Relaxed crystal structures

Sr4SnSi3 (Pmm2), relaxed in r2SCAN:
{"group": "Pmm2", "cell": {"a": 4.186, "b": 4.893, "c": 11.53}, "sites": [["Sr", "1a", 0, 0, 0], ["Sr", "1b", 0, 0.5, 0.4841], ["Sr", "1c", 0.5, 0, 0.2649], ["Sr", "1d", 0.5, 0.5, 0.7728], ["Sn", "1a", 0, 0, 0.6982], ["Si", "1b", 0, 0.5, 0.1928], ["Si", "1c", 0.5, 0, 0.5506], ["Si", "1d", 0.5, 0.5, 0.0683]]}

SrGaSn (P3m1), relaxed in r2SCAN:
{"group": "P3m1", "cell": {"a": 4.508, "c": 4.915}, "sites": [["Sr", "1a", 0, 0, 0], ["Ga", "1b", "1/3", "2/3", 0.5925], ["Sn", "1c", "2/3", "1/3", 0.4562]]}

SrAlSn (P3m1), relaxed in r2SCAN:
{"group": "P3m1", "cell": {"a": 4.582, "c": 4.841}, "sites": [["Sr", "1a", 0, 0, 0], ["Al", "1b", "1/3", "2/3", 0.5289], ["Sn", "1c", "2/3", "1/3", 0.4813]]}

Sr2Al2SnSi (Pmm2), relaxed in r2SCAN:
{"group": "Pmm2", "cell": {"a": 4.43, "b": 4.795, "c": 7.648}, "sites": [["Sr", "1a", 0, 0, 0.312], ["Sr", "1c", 0.5, 0, 0.8285], ["Al", "1b", 0, 0.5, 0.0004], ["Si", "1d", 0.5, 0.5, 0.1495], ["Al", "1d", 0.5, 0.5, 0.4686], ["Sn", "1b", 0, 0.5, 0.6523]]}

SrLa2Sn (P4/mmm), relaxed in r2SCAN:
{"group": "P4/mmm", "cell": {"a": 5.138, "c": 5.162}, "sites": [["Sn", "1a", 0, 0, 0], ["Sr", "1c", 0.5, 0.5, 0], ["La", "2e", 0, 0.5, 0.5]]}

Sr2BeSi3 (P3m1), relaxed in r2SCAN:
{"group": "P3m1", "cell": {"a": 4.016, "c": 9.592}, "sites": [["Sr", "1a", 0, 0, 0.25], ["Sr", "1a", 0, 0, 0.7768], ["Be", "1b", "1/3", "2/3", 0.0121], ["Si", "1c", "2/3", "1/3", 0.0133], ["Si", "1b", "1/3", "2/3", 0.5511], ["Si", "1c", "2/3", "1/3", 0.4772]]}

SrSi2 (P-3m1), no spin, relaxed in r2SCAN:
{"group": "P-3m1", "cell": {"a": 3.977, "c": 5.142}, "sites": [["Sr", "1a", 0, 0, 0], ["Si", "2d", "1/3", "2/3", 0.424]]}

Sr2Al2SnSi (Imm2), relaxed in r2SCAN:
{"group": "Imm2", "cell": {"a": 4.425, "b": 9.609, "c": 7.65}, "sites": [["Sr", "4d", 0, 0.2518, 0.32], ["Al", "2a", 0, 0, 0.0026], ["Si", "2b", 0, 0.5, 0.6496], ["Al", "2b", 0, 0.5, 0.9683], ["Sn", "2a", 0, 0, 0.6537]]}

Sr2ZnSi3 (Imm2), relaxed in r2SCAN:
{"group": "Imm2", "cell": {"a": 4.2, "b": 9.358, "c": 7.076}, "sites": [["Sr", "4d", 0, 0.2461, 0.334], ["Zn", "2a", 0, 0, 0.0038], ["Si", "2b", 0, 0.5, 0.6649], ["Si", "2b", 0, 0.5, 0.0011], ["Si", "2a", 0, 0, 0.6664]]}

Sr2GaAlSi2 (Pmm2), relaxed in r2SCAN:
{"group": "Pmm2", "cell": {"a": 4.219, "b": 4.748, "c": 7.31}, "sites": [["Sr", "1a", 0, 0, 0.336], ["Sr", "1c", 0.5, 0, 0.8279], ["Al", "1b", 0, 0.5, -0.0006], ["Si", "1d", 0.5, 0.5, 0.1673], ["Ga", "1d", 0.5, 0.5, 0.4983], ["Si", "1b", 0, 0.5, 0.6641]]}

SrGaSi (P63/mmc), relaxed in r2SCAN:
{"group": "P6_3/mmc", "cell": {"a": 4.176, "c": 18.976}, "sites": [["Sr", "2a", 0, 0, 0], ["Sr", "2b", 0, 0, 0.25], ["Ga", "4f", "1/3", "2/3", 0.1286], ["Si", "4f", "2/3", "1/3", 0.122]]}

SrGaSi (I41md), relaxed in r2SCAN:
{"group": "I4_1md", "cell": {"a": 4.4, "c": 14.636}, "sites": [["Sr", "4a", 0, 0, 0], ["Ga", "4a", 0, 0, 0.5829], ["Si", "4a", 0, 0, 0.4167]]}

SrGaSi (Pmmm), relaxed in r2SCAN:
{"group": "Pmmm", "cell": {"a": 4.182, "b": 4.745, "c": 7.223}, "sites": [["Sr", "1a", 0, 0, 0], ["Sr", "1d", 0.5, 0, 0.5], ["Si", "2t", 0.5, 0.5, 0.1628], ["Ga", "2r", 0, 0.5, 0.3305]]}
